Relaxed structures: amorphous Ga38In34Zn28 oxide

A learned potential made each cell by melting and quenching, and DFT then relaxed it at 0 K.

A cell of the glass, with its volume free (Ga16In14O57Zn12), relaxed in r2SCAN+rVV10:
99
Lattice="10.8271 0 0 0 10.8271 0 0 0 10.8271" pbc="T T T"
Ga 10.136 9.462 0.008
O 1.28 9.828 0.012
Ga 8.41 4.388 0.08
Ga 1.673 5.478 0.121
In 4.644 4.376 0.37
O 9.498 0.297 0.463
O 5.363 6.343 0.718
Ga 7.072 7.165 0.715
O 7.526 2.888 0.764
O 0.065 5.718 0.84
O 3.788 8.797 0.941
O 9.504 8.344 1.297
O 8.03 5.689 1.411
O 2.873 5.773 1.604
O 3.87 0.729 1.744
In 5.53 10.258 1.725
Ga 4.076 7.177 1.755
In 2.315 10.28 1.818
Zn 9.045 0.896 2.21
O 5.001 3.485 2.173
O 6.793 8.39 2.159
In 0.117 7.119 2.348
Ga 6.669 2.737 2.383
O 6.969 0.908 2.681
O 2.106 3.261 2.695
O 1.279 8.785 2.803
Ga 8.524 8.864 2.891
Zn 3.734 2.141 3.001
O 9.835 2.384 3.178
Ga 2.589 4.937 3.266
O 9.713 10.229 3.427
O 1.499 0.59 3.474
Ga 0.807 2.302 3.545
In 8.028 5.707 3.531
O 4.089 7.186 3.571
O 9.318 7.365 3.707
O 4.93 9.791 3.728
O 7.208 3.771 3.858
O 1.347 6.204 3.978
Ga 5.589 8.136 4.295
Ga 0.746 9.888 4.287
O 4.82 2.058 4.646
O 7.458 9.371 4.624
In 6.135 0.373 4.714
O 3.694 4.687 4.725
O 6.703 6.714 4.806
Zn 5.505 3.988 4.905
In 9.004 3.06 4.994
O 9.395 5.054 4.985
Ga 2.783 7.256 5.006
Zn 8.972 10.541 5.247
O 0.806 3.042 5.27
O 1.995 8.913 5.386
O 7.903 1.283 5.454
Zn 8.113 7.834 5.703
In 10.819 6.212 5.926
O 10.763 10.608 5.917
Zn 2.29 4.105 6.005
O 4.47 8.055 5.953
O 2.078 6.147 6.463
O 9.864 7.966 6.46
O 2.626 1.015 6.649
In 3.438 9.892 6.686
O 5.367 0.12 6.762
In 0.583 1.611 6.822
In 4.468 2.039 6.791
O 6.229 3.343 6.77
O 9.385 2.783 7.091
Zn 7.557 1.958 7.271
Ga 5.454 7.573 7.47
O 7.2 8.195 7.469
Zn 0.063 9.293 7.502
O 3.453 3.714 7.573
O 10.139 5.722 7.91
O 0.996 3.313 8.114
Zn 3.143 5.708 8.07
O 5.035 5.973 8.116
O 1.99 9.474 8.234
Ga 10.108 3.974 8.355
Zn 6.256 4.504 8.374
O 10.79 0.623 8.605
O 4.684 8.908 8.577
In 8.754 7.131 8.697
O 7.636 0.897 8.828
Ga 2.557 2.931 9.038
In 6.638 9.811 8.995
O 10.023 8.724 9.168
Ga 1.551 0.14 9.346
O 7.75 5.325 9.42
O 2.93 1.252 9.566
O 2.37 6.595 9.636
Zn 9.359 1.406 9.74
O 5.419 3.27 9.657
In 3.035 8.51 9.81
O 9.669 3.34 10.022
O 7.435 8.141 10.078
Zn 6.419 1.768 10.274
O 2.69 4.026 10.484
O 5.975 10.8 10.668

A cell of the glass, with its volume free (Ga16In14O56Zn11), relaxed in r2SCAN+rVV10:
97
Lattice="10.6361 0 0 0 10.6361 0 0 0 10.6361" pbc="T T T"
O 7.354 0.442 0.364
O 4.988 1.428 0.799
O 3.555 3.728 0.882
O 1.006 5.889 0.948
Zn 3.842 9.319 0.881
O 2.368 0.295 1.021
Zn 5.219 4.838 1.218
O 8.996 8.741 1.225
In 9.109 0.238 1.391
In 7.132 7.779 1.518
O 8.062 5.734 1.635
Zn 1.302 7.7 1.665
O 5.633 9.213 1.752
Ga 6.183 0.321 1.869
In 1.848 4.215 2.013
Zn 9.898 5.6 1.978
Ga 4.262 2.38 2.22
O 5.625 6.393 2.287
O 2.867 8.495 2.318
Ga 1.611 0.607 2.696
O 10.474 1 2.727
O 5.557 3.616 2.747
O 10.585 3.952 2.79
O 2.516 2.303 2.938
O 7.702 0.867 3.017
Zn 4.153 7.363 3.139
O 0.226 6.862 3.201
O 5.063 0.977 3.397
O 2.97 5.535 3.355
Ga 6.975 5.633 3.44
O 7.872 7.377 3.799
In 6.648 2.461 4.099
O 7.879 4.194 4.122
O 10.371 9.391 4.113
Ga 9.639 7.73 4.271
Ga 9.716 3.783 4.382
O 2.178 10.633 4.395
In 9.285 0.399 4.591
O 4.954 8.373 4.647
Zn 1.236 6.034 4.693
In 4.219 10.212 4.707
Ga 4.021 5.021 4.821
Zn 2.692 2.055 4.937
O 5.745 5.734 4.987
O 4.225 3.251 5.191
Zn 6.791 8.318 5.211
O 9.115 2.301 5.318
O 10.271 5.102 5.487
O 7.688 10.044 5.563
O 1.325 2.896 5.928
In 1.102 9.292 5.858
O 2.69 5.692 5.99
O 10.561 7.57 5.96
O 6.468 2.049 6.141
O 3.878 0.922 6.316
O 10.52 0.076 6.724
O 7.565 7.202 6.716
Ga 6.334 5.76 6.798
Ga 6.851 0.374 6.862
Ga 4.705 2.674 6.962
Ga 1.852 4.34 6.957
O 2.719 8.832 7.132
In 8.342 2.978 7.164
In 9.626 6.218 7.245
Zn 0.957 1.591 7.266
O 5.627 4.214 7.457
O 5.758 9.731 7.547
O 8.069 4.912 7.825
O 3.15 3.529 8.04
O 0.64 5.16 8.029
O 5.13 6.852 7.951
O 10.126 2.478 8.147
In 3.863 10.474 8.132
O 7.737 1.233 8.265
Zn 9.41 0.162 8.386
Ga 3.425 7.594 8.386
In 6.822 8.236 8.469
O 4.862 1.716 8.732
O 8.816 9.007 8.77
O 2.063 0.824 8.885
Zn 4.53 5.024 8.898
O 2.873 6.117 9.359
O 9.773 6.379 9.646
O 3.782 9.004 9.626
Ga 1.097 5.495 9.774
In 3.094 2.472 9.88
In 6.572 2.114 10.01
Ga 10.185 2.642 9.956
In 7.901 5.214 10.103
O 5.946 4.262 10.172
O 7.03 7.147 10.16
Ga 9.632 8.162 10.185
O 10.281 0.736 10.283
Ga 1.291 10.415 10.251
O 8.506 3.212 10.426
O 1.121 3.507 10.416
O 0.787 8.672 10.495

A cell of the glass, with its volume free (Ga16In14O56Zn11), relaxed in r2SCAN+rVV10:
97
Lattice="10.6577 0 0 0 10.6577 0 0 0 10.6577" pbc="T T T"
O 8.782 0.823 0.033
O 1.031 8.949 0.33
In 3.106 2.656 0.357
O 4.527 4.192 0.415
In 0.326 5.121 0.542
O 3.915 9.266 0.536
O 9.588 3.555 0.725
Ga 7.783 3.99 0.827
O 1.814 0.944 1.017
Zn 8.369 6.947 1.147
In 2.616 7.751 1.39
O 6.981 2.569 1.644
O 4.427 6.561 1.561
Zn 0.315 10.157 1.619
O 7.081 5.499 1.653
Ga 8.105 1.142 1.819
Zn 5.233 9.868 1.79
O 7.111 10.282 1.838
O 2 4.315 1.885
Ga 3.769 4.851 2.001
O 3.849 2.192 2.217
O 10.279 5.913 2.454
O 9.777 0.634 2.616
O 8.837 8.079 2.619
Ga 2.8 0.642 2.695
O 1.892 9.515 2.734
O 5.835 8.429 3.113
Ga 7.528 9.179 3.24
In 5.993 6.354 3.317
O 4.44 0.055 3.387
In 5.513 2.472 3.385
O 4.864 4.576 3.505
O 2.312 6.853 3.506
In 0.952 4.87 3.65
Ga 9.487 6.807 3.924
Ga 10.569 1.573 4
O 1.777 1.402 4.062
O 7.202 1.574 4.063
Ga 1.687 8.454 4.23
O 10.366 3.309 4.316
O 7.764 6.241 4.505
O 10.612 8.203 4.783
In 4.757 9.285 4.871
O 2.397 4.371 5.028
Zn 3.422 5.991 5.021
O 7.834 9.415 5.022
O 5.05 7.165 5.216
Zn 9.687 9.713 5.23
Ga 2.595 2.565 5.275
O 10.326 5.696 5.32
O 4.423 2.448 5.534
O 2.721 9.289 5.475
O 9.831 0.875 5.572
In 7.437 1.421 6.044
Ga 7.721 5.359 6.103
O 8.188 3.578 6.32
In 10.335 3.711 6.417
O 5.664 10.457 6.364
O 1.422 2.232 6.728
O 5.946 5.09 6.723
Zn 7.207 9.241 6.835
O 3.24 6.748 6.895
Ga 4.978 3.532 6.966
Zn 10.608 6.53 7.03
Ga 5.103 6.706 7.142
Zn 2.436 8.589 7.206
Zn 10.291 0.851 7.458
O 8.663 6.191 7.488
O 8.263 0.161 7.564
O 6.19 2.298 7.695
O 0.917 4.785 7.797
O 6.432 7.835 7.819
O 3.588 4.062 8.028
In 4.902 0.618 8.14
O 0.979 7.711 8.092
Ga 2.027 3.107 8.232
O 9.605 2.63 8.266
Zn 7.808 3.412 8.39
O 3.621 9.495 8.467
In 2.506 5.947 8.678
O 0.549 0.401 9.035
Ga 8.027 7.032 9.018
O 3.312 1.552 9.172
O 4.579 6.479 9.164
O 8.81 8.748 9.174
Ga 8.025 10.392 9.409
In 5.2 8.485 9.646
O 6.177 10.354 9.554
Zn 10.593 8.08 9.701
O 7.113 4.516 9.795
In 2.307 10.362 9.931
O 1.404 3.36 9.991
In 10.398 2.031 10.15
O 9.498 6.455 10.279
O 6.773 7.256 10.447
Ga 5.646 5.634 10.588
O 1.869 6.372 10.601
